Relaxed structures: In0.125Ga0.875As0.5P0.5/AlAs on GaAs(001)

Each layer is strained to the substrate's lattice, and an alloy is one quasirandom cell.

A superlattice of the two layers (Al24As38Ga21In3P10), relaxed in r2SCAN:
96
Lattice="7.9917 0 0 0 7.9917 0 0 0 33.6748" pbc="T T T"
In 7.989 7.982 0.638
Ga 3.996 0.006 0.684
Ga 0.04 3.998 0.691
Ga 3.956 3.988 0.711
P 1.989 3.995 2.062
As 6.003 3.988 2.093
As 5.917 0.004 2.171
As 2.073 7.986 2.155
Ga 6.026 2.013 3.549
Ga 1.968 2.063 3.455
Ga 2.008 5.921 3.467
Ga 5.983 5.974 3.525
P 0.04 2.012 4.843
As 3.958 2.021 4.871
As 0.018 5.978 4.897
As 3.977 5.963 4.919
Ga 0.072 0.07 6.222
Ga 3.922 0.019 6.271
Ga 0.024 3.924 6.261
Ga 3.978 3.967 6.313
P 5.998 3.885 7.54
As 6.006 0.107 7.568
P 2 3.979 7.626
P 1.982 0.015 7.653
Ga 1.971 5.973 8.946
Ga 2.007 2.019 8.986
Ga 5.982 2.066 9.022
In 6.023 5.932 8.99
P 0.014 2.106 10.287
P 3.979 2.021 10.365
P 0.118 5.881 10.374
As 3.888 5.989 10.46
In 0.02 0.021 11.705
Ga 0.078 3.969 11.747
Ga 3.972 0.085 11.758
Ga 3.926 3.928 11.801
As 6.012 3.979 13.121
As 5.917 0.022 13.211
P 1.985 3.955 13.179
As 2.071 0.038 13.256
Ga 2.011 5.931 14.519
Ga 5.975 5.972 14.543
Ga 6.029 2.024 14.603
Ga 1.96 2.06 14.615
As 0.003 5.987 15.931
As 3.998 2.029 15.987
P 7.988 2.012 15.964
As 3.987 5.965 15.968
Al 0.005 0.04 17.304
Al 3.989 -0.001 17.346
Al 7.987 3.962 17.325
Al 3.999 3.999 17.404
As 1.985 0.006 18.749
As 6.005 0.004 18.739
As 1.977 3.993 18.768
As 6.014 3.995 18.775
Al 1.993 1.996 20.177
Al 5.997 1.991 20.175
Al 1.985 5.999 20.167
Al 6.007 6.003 20.168
As 3.996 1.997 21.585
As 7.991 1.996 21.592
As 0 5.998 21.594
As 3.995 5.997 21.571
Al 0 0.001 23.004
Al 0 3.996 23.003
Al 3.996 4 22.996
Al 3.995 7.989 22.997
As 1.997 0 24.412
As 5.994 -0.001 24.411
As 1.998 3.997 24.418
As 5.993 3.997 24.416
Al 1.995 1.993 25.829
Al 5.997 1.994 25.827
Al 1.994 5.999 25.83
Al 5.997 5.998 25.828
As 3.997 1.983 27.232
As 3.997 6.007 27.233
As 7.991 1.993 27.252
As 7.99 5.998 27.252
Al 3.996 3.994 28.615
Al 4 0 28.67
Al 0.001 3.996 28.662
Al 7.988 7.99 28.68
As 2.025 3.995 30.044
As 5.967 3.994 30.043
As 2.003 7.99 30.09
As 5.989 7.99 30.107
Al 2.019 2.016 31.479
Al 5.972 2.027 31.491
Al 2.026 5.972 31.482
Al 5.966 5.962 31.491
As 0.005 2.104 32.837
As 0.004 5.88 32.827
As 3.99 2.005 32.937
As 3.992 5.984 32.949
